Relaxed structures from a DFT study of these cases:
- a 2-atom Au cluster on monolayer h-BN
- a single Au adatom on monolayer h-BN
- a 3-atom Au cluster on monolayer h-BN
- a 4-atom Au cluster on monolayer h-BN
- a 5-atom Au cluster on monolayer h-BN
- a 6-atom Au cluster on monolayer h-BN

They can include metastable forms and reference structures, such as a clean host or a free molecule. Learned potentials proposed many of the starting structures, and made any amorphous part.

A slab (Au3B25N25, net moment 1 μB), relaxed in PBEsol:
53
Lattice="12.5185 0 0 6.2592 10.8413 0 0 0 18.5311" pbc="T T F"
N 5.007 2.89 1.848
B 5.007 4.335 1.789
N 3.758 5.063 1.784
N 6.257 5.063 1.781
B 3.758 6.508 1.85
B 6.257 6.508 1.849
N 5.007 7.232 1.822
N 3.756 0.72 1.941
N 6.258 0.72 1.939
B 3.758 2.165 1.915
B 6.256 2.165 1.913
B 17.526 8.676 1.898
N 6.259 9.398 1.933
N 16.274 9.398 1.934
B 0 0.001 1.988
B 2.505 0 1.977
B 7.51 0 1.976
B 10.015 0.001 1.988
N 1.252 0.722 1.999
N 8.763 0.722 1.998
N 11.267 0.725 2.021
B 1.255 2.166 2.045
B 8.76 2.166 2.042
N 2.506 2.884 1.979
N 7.509 2.884 1.975
N 7.511 7.228 1.955
N 15.023 7.228 1.956
B 7.51 8.675 1.961
B 10.014 8.674 2.041
B 12.519 8.674 2.041
B 15.023 8.675 1.961
N 8.763 9.395 1.995
N 11.267 9.393 2.014
N 13.77 9.395 1.994
B 11.267 10.839 1.958
B 11.267 2.167 2.103
N 10.013 2.891 2.134
N 12.521 2.891 2.135
B 2.528 4.333 2.061
B 7.487 4.332 2.059
B 8.758 6.516 2.1
B 13.775 6.515 2.1
N 10.014 7.228 2.119
N 12.52 7.228 2.119
B 10.017 4.331 2.201
B 12.517 4.332 2.2
N 8.756 5.062 2.197
N 11.267 5.059 2.22
N 13.777 5.062 2.195
B 11.267 6.506 2.168
Au 7.352 4.778 4.416
Au 15.211 4.766 4.428
Au 5.026 4.567 5.447

A slab (Au3B25N25, net moment 1 μB), relaxed in rev-vdW-DF2:
53
Lattice="12.5465 0 0 6.2732 10.8656 0 0 0 18.5725" pbc="T T F"
B 5.019 4.345 1.836
N 3.766 5.074 1.833
N 6.271 5.074 1.832
B 3.766 2.171 1.939
B 6.271 2.171 1.938
N 5.019 2.897 1.883
B 3.765 6.522 1.887
B 6.272 6.522 1.886
N 5.019 7.247 1.873
B 5.019 8.694 1.939
B 0 0 2.009
B 2.51 0 2
B 5.019 -0.001 1.987
B 7.527 0 1.999
B 10.037 0 2.009
N 1.255 0.724 2.014
N 3.765 0.723 1.971
N 6.273 0.723 1.971
N 8.782 0.724 2.014
N 11.292 0.725 2.033
B 1.257 2.171 2.037
B 8.781 2.171 2.036
N 2.51 2.893 1.976
N 7.527 2.893 1.974
B 2.523 4.343 2.026
B 7.514 4.343 2.025
N 7.528 7.244 1.969
N 15.056 7.244 1.969
B 7.527 8.694 1.984
B 10.037 8.694 2.046
B 12.547 8.694 2.045
B 15.056 8.694 1.984
N 6.273 9.418 1.969
N 8.783 9.416 2.013
N 11.292 9.416 2.029
N 13.801 9.416 2.013
N 16.311 9.418 1.968
B 11.292 2.172 2.085
N 10.036 2.897 2.102
N 12.548 2.897 2.103
B 10.039 4.342 2.145
B 12.545 4.342 2.146
N 8.779 5.072 2.136
N 13.805 5.072 2.136
B 8.78 6.527 2.071
B 11.292 6.52 2.129
B 13.804 6.527 2.071
N 10.037 7.244 2.094
N 12.547 7.244 2.094
N 11.292 5.07 2.163
Au 7.37 4.718 4.589
Au 15.217 4.717 4.594
Au 5.021 4.444 5.613

A slab (Au3B25N25, net moment 1 μB), relaxed in PBEsol:
53
Lattice="12.5185 0 0 6.2592 10.8413 0 0 0 18.5311" pbc="T T F"
B 0.001 0.001 1.984
B 2.504 0 1.974
B 5.007 0.001 1.976
B 7.509 0.006 1.994
B 10.016 0.005 2.003
N 1.252 0.723 1.975
N 3.756 0.723 1.972
N 6.258 0.724 1.975
N 8.763 0.724 1.994
N 11.267 0.724 1.984
B 1.251 2.167 1.984
B 3.756 2.167 1.982
B 6.26 2.169 1.98
B 8.763 2.17 1.986
B 11.266 2.168 1.983
N 2.503 2.89 1.99
N 5.008 2.889 1.983
N 7.511 2.891 1.982
N 10.015 2.891 1.984
N 12.518 2.89 1.984
B 2.504 4.332 2.024
B 5.011 4.332 2.008
B 7.512 4.336 1.989
B 10.014 4.336 1.986
B 12.514 4.332 2.002
N 3.758 5.053 2.036
N 6.26 5.059 2.002
N 8.763 5.059 1.982
N 11.266 5.059 1.993
N 13.768 5.054 2.031
B 6.265 6.503 2.008
B 8.763 6.504 1.98
B 11.261 6.503 1.994
N 5.014 7.229 2.037
N 7.513 7.228 1.983
N 10.013 7.228 1.975
N 12.513 7.228 2.015
B 5.012 8.675 2.025
B 7.513 8.673 1.982
B 10.014 8.673 1.976
B 12.514 8.675 2.009
N 6.26 9.397 1.99
N 8.763 9.396 1.971
N 11.266 9.396 1.978
N 13.767 9.4 2.015
N 16.277 9.4 2.031
B 3.78 6.491 2.118
B 13.745 6.491 2.096
B 15.021 8.702 2.096
N 15.022 7.228 2.163
Au 15.041 7.216 4.335
Au 13.613 8.025 6.379
Au 15.896 6.726 6.703

A slab (Au3B25N25, net moment 1 μB), relaxed in rev-vdW-DF2:
53
Lattice="12.5465 0 0 6.2732 10.8656 0 0 0 18.5725" pbc="T T F"
B 0 0.001 2.007
B 2.511 0 2.004
B 5.019 0.001 1.983
B 7.527 0.005 1.972
B 10.038 0.006 1.997
N 1.255 0.723 2.005
N 3.765 0.725 1.999
N 6.274 0.725 1.977
N 8.783 0.726 1.985
N 11.292 0.725 1.996
B 1.254 2.171 2.007
B 3.765 2.172 2.012
B 6.274 2.173 1.999
B 8.782 2.175 1.995
B 11.291 2.174 1.996
N 2.508 2.897 2.015
N 5.019 2.897 2.012
N 7.527 2.898 2.001
N 10.037 2.897 1.994
N 12.546 2.895 1.996
B 2.509 4.342 2.03
B 5.022 4.343 2.032
B 7.529 4.346 2.013
B 10.036 4.346 1.995
B 12.541 4.341 1.996
N 3.765 5.068 2.05
N 6.274 5.07 2.029
N 8.783 5.07 2.001
N 11.291 5.07 1.984
N 13.798 5.065 2.012
B 6.28 6.518 2.032
B 8.784 6.519 1.999
B 11.287 6.518 1.971
N 5.023 7.244 2.05
N 7.53 7.244 2.012
N 10.036 7.244 1.976
N 12.543 7.242 1.953
B 5.022 8.694 2.03
B 7.53 8.693 2.012
B 10.039 8.693 1.983
B 12.543 8.694 1.969
N 6.273 9.417 2.015
N 8.783 9.417 1.999
N 11.293 9.418 1.963
N 13.8 9.421 1.956
N 16.313 9.421 2.013
B 3.785 6.508 2.105
B 13.776 6.506 2.052
B 15.054 8.72 2.053
N 15.054 7.244 2.154
Au 14.859 7.356 4.37
Au 12.711 8.533 5.561
Au 14.777 7.415 6.921

A slab (Au4B25N25), relaxed in r2SCAN+rVV10:
54
Lattice="12.4975 0 0 6.2488 10.8232 0 0 0 18.5" pbc="T T F"
N 4.997 2.885 1.949
N 7.495 2.885 1.95
B 5 4.328 1.938
B 7.493 4.332 1.916
N 6.248 5.046 1.875
N 8.746 5.054 1.914
B 8.746 6.5 1.924
N 7.501 7.219 1.908
B 4.998 -0.001 1.99
N 1.25 0.722 2.031
N 3.749 0.72 1.992
N 6.248 0.721 1.987
N 8.746 0.717 2.038
B 1.256 2.163 2.036
B 3.75 2.163 1.985
B 6.243 2.163 1.961
N 2.501 2.886 2.004
B 2.502 4.33 2.005
B 12.501 4.332 2.034
B 9.995 4.361 2.035
N 3.75 5.05 1.977
N 11.251 5.055 2.004
N 13.748 5.051 2.018
B 3.751 6.492 2.003
B 6.254 6.49 1.963
B 11.248 6.501 1.982
B 13.748 6.496 2.011
N 5 7.216 1.999
N 9.998 7.217 1.954
N 12.498 7.217 1.995
N 14.998 7.215 2.015
B 5.001 8.658 2.022
B 7.501 8.658 1.969
B 9.998 8.659 1.974
B 12.496 8.659 1.998
B 14.996 8.657 2.024
N 6.25 9.379 2.011
N 8.749 9.381 1.979
N 11.248 9.38 1.987
N 13.747 9.379 2.011
N 16.247 9.38 2.039
B 6.254 10.818 2.044
B 8.749 10.822 2.004
B 13.742 10.818 2.012
N 11.249 0.719 2.077
B 8.721 2.152 2.059
B 11.27 2.153 2.117
N 12.501 2.886 2.062
B 16.246 10.819 2.058
N 9.995 2.89 2.159
Au 9.788 3.084 4.356
Au 6.226 6.295 4.83
Au 7.996 4.701 5.608
Au 9.698 3.168 6.882

A slab (Au4B25N25), relaxed in r2SCAN+rVV10:
54
Lattice="12.4975 0 0 6.2488 10.8232 0 0 0 18.5" pbc="T T F"
N 7.497 2.885 1.833
N 6.249 0.72 1.935
B 6.254 2.161 1.895
B 8.743 2.166 1.949
N 4.999 2.882 1.924
B 7.505 4.326 1.885
N 6.253 5.052 1.906
N 8.75 5.052 1.901
B 5.001 -0.001 1.969
B 7.498 0.002 1.977
B 9.996 0.003 2.016
B 12.496 0.001 2.017
N 1.249 0.721 2.011
N 3.749 0.721 1.974
N 8.747 0.722 1.977
N 11.247 0.722 2.022
B 3.751 2.16 1.982
B 11.245 2.164 2.021
B 13.742 2.161 2.032
N 2.498 2.883 2.033
N 9.997 2.886 1.985
N 12.496 2.886 2.042
B 5.027 4.314 2.006
B 9.995 4.331 1.973
N 11.246 5.051 2.016
B 6.254 6.495 1.968
B 8.749 6.492 1.951
B 11.246 6.494 2.017
N 5.001 7.218 2.022
N 7.499 7.216 1.959
N 9.998 7.215 1.986
N 12.498 7.215 2.042
B 7.499 8.659 1.989
B 9.998 8.658 1.993
B 12.497 8.66 2.019
B 14.996 8.666 2.045
B 17.498 8.665 2.024
N 6.249 9.381 2.007
N 8.748 9.38 1.99
N 11.248 9.38 1.994
N 13.747 9.381 2.015
N 16.247 9.382 2.035
B 8.748 10.822 1.995
B 12.49 4.327 2.051
B 14.975 4.315 2.109
N 13.744 5.05 2.084
B 13.744 6.496 2.075
B 16.249 6.52 2.102
N 14.996 7.218 2.079
N 3.754 5.048 2.168
Au 4.043 4.902 4.36
Au 8.544 3.174 4.872
Au 6.294 4.005 5.599
Au 4.152 4.797 6.887

A slab (Au4B25N25), relaxed in r2SCAN+rVV10:
54
Lattice="12.4975 0 0 6.2488 10.8232 0 0 0 18.5" pbc="T T F"
B -0.001 0 2.002
B 2.499 -0.001 2.001
B 5 -0.001 1.993
B 7.499 0 1.992
B 9.998 0.001 2
N 1.249 0.72 2.001
N 3.75 0.721 1.992
N 6.25 0.721 1.984
N 8.748 0.722 1.999
N 11.248 0.722 2.006
B 1.246 2.161 2
B 3.748 2.161 1.993
B 6.253 2.161 1.99
B 8.749 2.164 2.003
B 11.247 2.164 2.012
N 2.498 2.881 1.983
N 5 2.883 1.99
N 7.499 2.886 1.994
N 9.998 2.886 2.01
N 12.497 2.885 2.011
B 5.022 4.317 2.031
B 7.504 4.328 1.99
B 9.998 4.328 2.006
B 12.492 4.327 2.007
N 6.253 5.051 1.976
N 8.749 5.051 1.998
N 11.246 5.051 2.005
N 13.742 5.052 1.999
B 6.252 6.496 1.981
B 8.749 6.494 2.003
B 11.246 6.494 2.005
B 13.743 6.495 1.999
B 16.249 6.521 2.027
N 5.002 7.22 1.95
N 7.499 7.215 1.994
N 9.998 7.215 2.006
N 12.497 7.216 1.996
N 14.995 7.219 1.989
B 7.499 8.659 1.999
B 9.998 8.659 2.005
B 12.497 8.659 1.995
B 14.996 8.664 1.988
B 17.498 8.664 1.977
N 6.249 9.381 1.991
N 8.748 9.38 2.003
N 11.248 9.38 1.997
N 13.747 9.381 1.987
N 16.247 9.381 1.987
B 14.974 4.315 2.05
N 3.749 5.051 2.103
Au 3.727 5.076 4.337
Au 5.446 6.836 5.533
Au 2.16 3.512 5.887
Au 3.854 5.25 6.882

A slab (Au4B25N25), relaxed in r2SCAN+rVV10:
54
Lattice="12.4975 0 0 6.2488 10.8232 0 0 0 18.5" pbc="T T F"
N 7.503 7.219 1.849
N 7.498 2.884 1.933
B 7.492 4.327 1.901
N 6.247 5.046 1.896
N 8.745 5.051 1.884
B 8.744 6.497 1.883
N 9.998 7.219 1.915
B 7.5 8.658 1.924
B 9.997 8.665 1.933
N 8.749 9.382 1.925
B 2.501 0 1.972
B 4.999 0.002 1.974
B 7.498 0.001 1.996
B 9.997 -0.001 2.024
N 1.25 0.722 2.004
N 3.75 0.722 1.978
N 6.249 0.721 1.974
N 8.748 0.72 1.997
N 11.248 0.721 2.029
B 1.254 2.161 2.042
B 3.751 2.164 1.999
B 6.248 2.164 1.958
B 8.742 2.16 1.972
B 11.246 2.16 2.039
N 2.5 2.886 2.038
N 4.999 2.885 1.969
N 9.995 2.882 1.997
B 5.002 4.328 1.97
B 9.969 4.317 2.022
N 3.751 5.05 2.034
B 6.258 6.491 1.987
B 11.245 6.523 2.047
N 4.999 7.216 2.043
N 12.499 7.219 2.042
B 5.002 8.66 2.031
B 12.499 8.665 2.009
B 14.998 8.66 2.05
N 6.25 9.38 1.986
N 11.249 9.381 1.97
N 13.748 9.381 2.021
N 16.247 9.38 2.043
B 6.25 10.821 2.011
N 12.498 2.884 2.072
B 2.506 4.327 2.062
B 12.517 4.317 2.128
N 13.749 5.051 2.097
B 3.751 6.492 2.057
B 13.75 6.496 2.079
N 14.997 7.215 2.073
N 11.242 5.053 2.164
Au 10.91 5.136 4.357
Au 6.331 6.612 4.7
Au 8.567 5.861 5.561
Au 10.724 5.162 6.88

A slab (Au4B25N25), relaxed in r2SCAN+rVV10:
54
Lattice="12.4975 0 0 6.2488 10.8232 0 0 0 18.5" pbc="T T F"
N 4.997 2.885 1.939
N 7.495 2.885 1.935
B 5 4.329 1.929
B 7.493 4.332 1.901
N 6.248 5.046 1.858
N 8.746 5.054 1.901
B 8.746 6.5 1.916
N 7.501 7.219 1.904
N 9.999 7.217 1.949
B 4.998 -0.001 1.987
N 1.25 0.721 2.036
N 3.749 0.721 1.99
N 6.248 0.721 1.983
N 8.746 0.718 2.038
B 1.256 2.163 2.039
B 3.75 2.164 1.981
B 6.243 2.163 1.951
N 2.5 2.886 2.004
B 2.502 4.33 2.005
B 12.501 4.333 2.036
B 9.995 4.361 2.029
N 3.75 5.05 1.977
N 11.251 5.055 2.001
N 13.747 5.051 2.02
B 3.75 6.492 2.01
B 6.254 6.489 1.969
B 11.248 6.501 1.98
B 13.748 6.495 2.014
N 4.999 7.215 2.015
N 12.499 7.216 1.996
N 14.998 7.215 2.023
B 5.001 8.658 2.035
B 7.501 8.657 1.972
B 9.998 8.659 1.972
B 12.497 8.659 1.999
B 14.997 8.657 2.033
N 6.25 9.379 2.021
N 8.749 9.381 1.978
N 11.248 9.38 1.986
N 13.747 9.379 2.015
B 8.75 10.822 2.005
B 13.742 10.819 2.011
N 11.249 0.72 2.084
B 8.722 2.153 2.053
B 11.269 2.153 2.12
N 12.5 2.887 2.066
N 16.247 9.38 2.05
B 6.254 10.818 2.052
B 16.246 10.819 2.065
N 9.994 2.89 2.166
Au 9.768 3.105 4.357
Au 6.204 6.343 4.791
Au 7.972 4.746 5.587
Au 9.66 3.213 6.884

A slab (Au4B25N25), relaxed in r2SCAN+rVV10:
54
Lattice="12.4975 0 0 6.2488 10.8232 0 0 0 18.5" pbc="T T F"
N 13.751 5.055 1.935
B 5 -0.001 2.007
B 7.497 -0.001 2.002
N 1.251 0.717 1.974
N 3.75 0.721 1.994
N 6.248 0.722 2.003
N 8.747 0.722 1.993
N 11.245 0.717 1.964
B 11.226 2.15 2.032
B 1.272 2.151 2.02
B 3.754 2.163 1.986
B 6.248 2.164 2.002
B 8.743 2.163 2
N 2.504 2.887 1.966
N 5 2.886 1.995
N 7.497 2.886 2.002
N 9.994 2.886 2
B 2.503 4.333 1.967
B 5 4.329 1.999
B 7.498 4.329 2.012
B 9.995 4.331 2.007
B 12.5 4.355 2.025
N 3.75 5.051 1.987
N 6.249 5.051 2.011
N 8.748 5.051 2.013
N 11.246 5.054 1.994
B 3.75 6.495 1.994
B 6.249 6.494 2.016
B 8.748 6.495 2.018
B 11.247 6.499 2.002
B 13.749 6.499 1.972
N 4.999 7.215 2.007
N 7.499 7.215 2.019
N 9.998 7.216 2.013
N 12.498 7.216 1.994
N 14.998 7.217 1.984
B 4.998 8.658 2.002
B 7.499 8.658 2.012
B 9.998 8.659 2.013
B 12.497 8.659 2.006
B 14.996 8.659 1.995
N 6.249 9.379 2
N 8.749 9.379 2.007
N 11.248 9.38 2.011
N 13.746 9.38 1.998
N 16.246 9.379 1.991
B 6.248 10.819 1.986
B 8.752 10.819 1.993
B 16.242 10.82 1.985
N 12.497 2.886 2.091
Au 12.581 2.898 4.324
Au 13.655 5.071 5.572
Au 11.77 0.788 5.818
Au 12.819 2.952 6.865

A slab (Au4B25N25), relaxed in r2SCAN+rVV10:
54
Lattice="12.4975 0 0 6.2488 10.8232 0 0 0 18.5" pbc="T T F"
B 9.998 -0.001 2.002
N 1.244 0.723 1.961
N 6.254 0.723 1.96
N 8.749 0.722 1.995
N 11.246 0.722 1.995
B 3.749 2.191 2.034
B 6.253 2.166 1.986
B 8.749 2.164 1.999
B 11.247 2.165 1.999
B 13.743 2.166 1.987
N 2.497 2.889 1.989
N 5.001 2.889 1.989
N 7.499 2.886 1.993
N 9.998 2.886 2.002
N 12.497 2.886 1.993
B 5 4.335 1.996
B 7.499 4.33 2
B 9.998 4.329 2.004
B 12.497 4.33 2
B 14.996 4.335 1.997
N 3.749 5.052 2.001
N 6.249 5.052 1.996
N 8.748 5.051 2.001
N 11.248 5.051 2.001
N 13.747 5.052 1.996
B 3.749 6.495 2.007
B 6.248 6.494 2.001
B 8.748 6.493 1.999
B 11.248 6.493 1.999
B 13.748 6.494 2.001
N 4.999 7.216 2.006
N 7.498 7.214 1.996
N 9.998 7.215 1.994
N 12.498 7.214 1.995
N 14.997 7.215 2.006
B 4.998 8.658 2.007
B 7.494 8.655 1.996
B 9.998 8.655 1.996
B 12.502 8.655 1.996
B 14.998 8.658 2.006
N 6.248 9.38 1.997
N 8.746 9.376 1.99
N 11.25 9.376 1.99
N 13.748 9.38 1.997
N 16.247 9.38 2.005
B 8.724 10.811 2.034
B 11.272 10.811 2.034
B 13.752 10.822 1.985
B 18.741 10.822 1.986
N 3.749 0.721 2.099
Au 3.75 0.706 4.332
Au 1.411 0.711 5.711
Au 6.095 0.736 5.702
Au 3.755 0.73 6.884

A slab (Au4B25N25), relaxed in r2SCAN+rVV10:
54
Lattice="12.4975 0 0 6.2488 10.8232 0 0 0 18.5" pbc="T T F"
B 7.499 0 1.944
N 6.247 0.72 1.909
N 8.75 0.721 1.912
B 6.253 2.163 1.933
B 8.746 2.163 1.927
N 7.499 2.887 1.868
B 7.499 4.33 1.922
N 6.247 5.052 1.933
N 8.749 5.052 1.931
B 0 0 2.037
B 2.499 -0.001 2.037
B 9.997 0 1.98
N 3.75 0.721 2.02
N 11.247 0.721 2.018
B 3.747 2.162 2.029
B 11.249 2.163 2.021
N 4.999 2.886 2.004
N 9.998 2.886 1.99
N 12.497 2.886 2.049
B 2.5 4.33 2.048
B 5 4.333 1.991
B 9.998 4.332 1.983
B 12.497 4.33 2.045
N 3.749 5.051 2.029
N 11.248 5.051 2.023
B 3.749 6.495 2.025
B 6.248 6.495 1.98
B 8.749 6.494 1.98
B 11.248 6.495 2.022
B 13.748 6.494 2.038
N 4.999 7.216 2.012
N 7.499 7.215 1.992
N 9.998 7.217 2.01
N 12.498 7.215 2.028
N 14.997 7.216 2.03
B 4.999 8.659 2.019
B 7.498 8.658 2.02
B 9.998 8.659 2.018
B 12.497 8.658 2.005
B 14.997 8.659 2.006
N 6.249 9.38 2.028
N 8.748 9.38 2.028
N 11.248 9.38 2.003
N 13.747 9.379 1.98
N 16.247 9.38 2.005
B 11.249 10.822 1.978
N 1.25 0.722 2.051
B 1.249 2.164 2.054
N 2.5 2.886 2.053
N 13.747 5.05 2.053
Au 6.165 2.33 4.895
Au 8.763 2.328 5.034
Au 7.472 4.645 5.046
Au 7.465 0.016 5.071

A slab (Au4B25N25), relaxed in r2SCAN+rVV10:
54
Lattice="12.4975 0 0 6.2488 10.8232 0 0 0 18.5" pbc="T T F"
N 6.247 0.722 1.889
N 8.748 0.719 1.857
N 11.249 0.722 1.892
B 8.748 2.16 1.945
N 13.747 9.379 1.943
N 16.247 9.38 1.943
B 13.746 10.822 1.896
B 16.248 10.822 1.898
B 0 0 1.969
B 2.499 0 2.018
B 4.999 0 1.968
N 1.25 0.722 2.005
N 3.749 0.722 2.004
B 1.25 2.164 2.013
B 3.749 2.164 2.013
B 6.246 2.162 1.958
B 11.251 2.163 1.958
N 2.499 2.886 2.029
N 4.999 2.886 2.005
N 7.497 2.886 1.979
N 9.999 2.886 1.976
N 12.498 2.886 2.004
B 2.5 4.329 2.043
B 4.999 4.329 2.034
B 7.497 4.33 2.024
B 9.999 4.331 2.023
B 12.498 4.329 2.033
N 3.749 5.051 2.047
N 6.249 5.051 2.041
N 8.748 5.05 2.045
N 11.248 5.051 2.04
N 13.747 5.051 2.047
B 3.749 6.494 2.039
B 6.249 6.495 2.045
B 11.248 6.495 2.044
B 13.748 6.494 2.038
N 4.999 7.216 2.033
N 7.499 7.216 2.049
N 9.998 7.216 2.049
N 12.498 7.216 2.032
N 14.997 7.216 2.03
B 4.999 8.659 1.994
B 7.498 8.659 2.032
B 9.998 8.659 2.031
B 12.497 8.659 1.994
B 14.997 8.659 1.974
N 6.249 9.381 1.998
N 8.748 9.38 2.031
N 11.248 9.381 1.997
B 8.748 6.495 2.053
Au 8.72 1.98 4.806
Au 6.402 0.691 5.093
Au 11.028 0.674 5.082
Au 14.959 10.243 5.26

A slab (Au4B25N25), relaxed in PBEsol:
54
Lattice="12.5185 0 0 6.2592 10.8413 0 0 0 18.5311" pbc="T T F"
N 8.764 5.06 1.942
B -0.002 -0.001 2.006
B 10.016 -0.001 1.979
N 1.251 0.722 2.026
N 3.753 0.719 2.041
N 6.261 0.718 1.996
N 8.764 0.722 1.963
N 11.267 0.723 1.986
B 8.768 2.166 1.96
B 11.267 2.168 1.979
B 13.765 2.166 2.034
N 7.515 2.891 1.974
N 10.016 2.891 1.952
N 12.518 2.891 2.001
B 7.515 4.34 1.963
B 10.016 4.337 1.958
B 12.518 4.336 2
B 15.019 4.34 2.047
N 3.752 5.064 2.037
N 6.264 5.063 1.962
N 11.267 5.059 1.977
N 13.77 5.06 2.016
B 6.261 6.509 1.979
B 8.763 6.506 1.963
B 11.266 6.505 1.983
B 13.77 6.506 2.003
B 16.272 6.509 2.014
N 5.007 7.228 2.006
N 7.511 7.229 1.969
N 10.015 7.227 1.977
N 12.518 7.228 1.992
N 15.021 7.229 2.001
B 5.007 8.674 2
B 7.51 8.674 1.992
B 10.014 8.672 1.996
B 12.519 8.672 1.992
B 15.023 8.673 1.989
N 6.259 9.396 1.999
N 8.763 9.395 2.001
N 11.266 9.396 2.001
N 13.771 9.395 1.979
N 16.274 9.396 1.989
B 8.759 10.838 2.025
B 11.266 10.838 2.021
B 13.774 10.837 1.978
B 3.734 2.155 2.12
B 6.284 2.154 2.066
N 2.499 2.891 2.069
B 5.01 4.365 2.096
N 5.009 2.892 2.173
Au 5.132 2.978 4.369
Au 5.509 5.398 5.571
Au 4.998 0.789 5.959
Au 5.383 3.176 6.908

A slab (Au4B25N25), relaxed in rev-vdW-DF2:
54
Lattice="12.5465 0 0 6.2732 10.8656 0 0 0 18.5725" pbc="T T F"
N 6.272 0.722 1.921
N 8.784 0.723 1.925
B 6.277 2.171 1.95
B 8.781 2.172 1.942
N 7.529 2.898 1.887
B 7.529 4.347 1.939
N 6.272 5.072 1.947
N 8.785 5.072 1.944
B 0 -0.001 2.043
B 5.019 -0.001 1.985
B 7.528 -0.001 1.952
B 10.037 0 1.988
N 3.764 0.724 2.026
N 11.292 0.724 2.025
B 3.762 2.172 2.036
B 11.293 2.172 2.029
N 5.019 2.898 2.017
N 10.037 2.898 2
B 10.037 4.349 1.992
B 5.019 4.351 2.001
N 3.764 5.071 2.036
N 11.292 5.071 2.03
B 3.764 6.52 2.03
B 6.273 6.52 1.989
B 8.782 6.52 1.987
B 11.292 6.52 2.027
B 13.801 6.52 2.043
N 5.019 7.244 2.018
N 7.527 7.245 1.998
N 10.037 7.243 2.015
N 12.546 7.244 2.032
N 15.056 7.243 2.034
B 5.018 8.693 2.025
B 7.528 8.693 2.026
B 10.038 8.692 2.022
B 12.546 8.692 2.007
B 15.056 8.692 2.009
N 6.273 9.417 2.034
N 8.783 9.417 2.033
N 11.292 9.417 2.007
N 13.801 9.415 1.984
N 16.31 9.417 2.01
B 8.782 10.864 2.043
N 1.254 0.724 2.057
B 1.254 2.172 2.061
N 2.509 2.897 2.061
N 12.547 2.897 2.056
B 2.509 4.347 2.056
B 12.547 4.346 2.051
N 13.801 5.071 2.059
Au 6.184 2.319 4.95
Au 8.805 2.312 5.117
Au 7.505 4.651 5.13
Au 13.763 10.848 5.158

A slab (Au4B25N25), relaxed in PBEsol:
54
Lattice="12.5185 0 0 6.2592 10.8413 0 0 0 18.5311" pbc="T T F"
N 7.519 7.233 1.848
B 2.505 0.001 1.937
B 5.008 0.002 1.939
N 3.756 0.723 1.941
N 6.259 0.722 1.94
B 6.258 2.167 1.927
N 5.006 2.889 1.946
N 7.511 2.887 1.904
B 7.503 4.332 1.891
N 6.257 5.05 1.917
N 8.758 5.059 1.881
B 8.759 6.509 1.873
N 10.016 7.232 1.901
B 7.514 8.673 1.909
B 10.014 8.68 1.903
N 8.764 9.4 1.886
N 11.268 9.397 1.941
B 7.51 0 1.974
B 10.014 -0.001 2.02
N 1.252 0.724 1.982
N 8.763 0.72 1.977
N 11.267 0.723 2.025
B 1.255 2.165 2.038
B 3.757 2.168 1.975
B 8.757 2.163 1.955
B 11.264 2.164 2.046
N 2.504 2.891 2.034
N 10.011 2.885 2.005
B 5.01 4.334 1.979
B 9.982 4.324 2.045
B 12.52 8.68 2.003
N 6.261 9.396 1.99
N 13.772 9.396 2.014
B 6.261 10.84 2.002
N 12.518 2.889 2.09
B 2.51 4.334 2.082
N 3.757 5.058 2.064
N 13.772 5.059 2.134
B 3.755 6.502 2.116
B 6.28 6.498 2.089
B 11.262 6.536 2.068
B 13.772 6.508 2.11
N 5.007 7.229 2.136
N 12.52 7.232 2.061
N 15.022 7.227 2.108
B 5.01 8.678 2.073
B 15.023 8.674 2.067
N 16.275 9.396 2.059
B 12.537 4.324 2.165
N 11.258 5.062 2.196
Au 10.82 5.187 4.332
Au 6.303 6.663 4.493
Au 8.477 5.931 5.527
Au 10.613 5.239 6.854

A slab (Au4B25N25), relaxed in rev-vdW-DF2:
54
Lattice="12.5465 0 0 6.2732 10.8656 0 0 0 18.5725" pbc="T T F"
B 7.521 4.344 1.93
N 6.272 5.066 1.925
N 8.779 5.071 1.926
B 8.778 6.522 1.922
N 7.532 7.246 1.888
B 7.529 8.692 1.94
N 8.783 9.419 1.942
B 2.51 0 1.978
B 5.019 0.002 1.985
B 7.527 0 1.998
B 10.037 -0.001 2.016
N 1.255 0.724 2.001
N 3.764 0.725 1.986
N 6.273 0.724 1.985
N 8.782 0.723 1.996
N 11.292 0.724 2.022
B 1.259 2.169 2.038
B 3.766 2.172 2.003
B 6.272 2.173 1.972
B 8.777 2.169 1.985
B 11.29 2.169 2.041
N 2.51 2.897 2.035
N 5.018 2.897 1.979
N 7.527 2.896 1.954
N 10.034 2.893 2.014
B 5.021 4.346 1.981
N 3.765 5.07 2.028
B 3.766 6.519 2.044
B 6.28 6.517 2.003
N 5.018 7.244 2.033
N 10.037 7.247 1.952
N 12.548 7.247 2.05
B 5.02 8.693 2.019
B 10.036 8.698 1.957
B 12.547 8.699 2.016
B 15.057 8.693 2.036
N 6.274 9.417 1.984
N 11.292 9.418 1.986
N 13.802 9.417 2.017
N 16.311 9.417 2.025
B 6.274 10.863 2.006
N 12.547 2.895 2.069
B 2.516 4.344 2.055
B 10.008 4.334 2.053
B 12.568 4.333 2.133
N 13.803 5.071 2.09
B 11.289 6.549 2.074
B 13.804 6.522 2.073
N 15.055 7.243 2.055
N 11.287 5.072 2.192
Au 10.989 5.155 4.399
Au 6.37 6.597 4.816
Au 8.649 5.877 5.664
Au 10.86 5.192 6.95
